Computed properties of Co3Ni2AgSb6 (R-3)

Co3Ni2AgSb6 was built from CoPdSb2 (P-3m1; itself a constructed crystal) by replacing 33.3% of the Pd by Ag in an ordered pattern, then replacing Pd by Ni.

Method
Structure relaxed by r2SCAN in our DFT code. Also run on that structure: the hybrid HSE06 (our DFT code). Relaxed separately: PBEsol (our DFT code) and the machine-learned potential PET-OMat-S.

Computing times, on virtual CPUs of a shared AMD EPYC server
Method | k-points | One run
r2SCAN (our DFT code) | 5×5×5 | 71 s on 1 CPU
r2SCAN (VASP) | 5×5×5 | not given
PBEsol (our DFT code) | 5×5×5 | 43 s on 1 CPU
OFR2 (VASP) | 5×5×5 | not given
r2SCAN+rVV10 (our DFT code) | 5×5×5 | 54 s on 1 CPU
HSE06 (our DFT code) | 5×5×5 | 2.7 min on 6 CPUs
PET-OMat-S | n/a | under 1 s on 1 CPU
One run is the wall time to compute the 12-atom cell from scratch, at fixed geometry with those k-points, plus any analysis of its bands, orbitals and charges, which differs between methods.

The properties listed below are for a state with no moment on Co or Ni. HSE06 tends to make a metal's bands too wide and its moments too large, so a GGA is often nearer to measurement. The density of states is a broadened average over interpolated bands, and can be 20% or more from the value at the Fermi level itself.

Structure
The crystal is trigonal, R-3 (No. 148, hexagonal axes), with a = 6.881 Å, c = 15.650 Å. Its sites are Co 6c (0, 0, 0.1665), 3b (0, 0, 1/2); Ag 3a (0, 0, 0); Ni 6c (0, 0, 0.3342); Sb 18f (0.0151, 0.3312, 0.2422).

Stability
At 0 K, PET-OMat-S finds no imaginary vibration at the zone centre.

Properties
Method | Formation energy (eV/atom) | Volume per atom (Å³) | Bulk modulus (GPa) | Density of states within 0.4 eV of E_F (states/eV per atom)
r2SCAN | −0.042 | 17.82 | n/a | 0.60
HSE06 | n/a | n/a | n/a | 0.45
PBEsol | −0.154 | 17.44 | n/a | 0.63
PET-OMat-S | −0.113 | 18.24 | 100 | n/a

It has no band gap in r2SCAN. It has none in HSE06 either.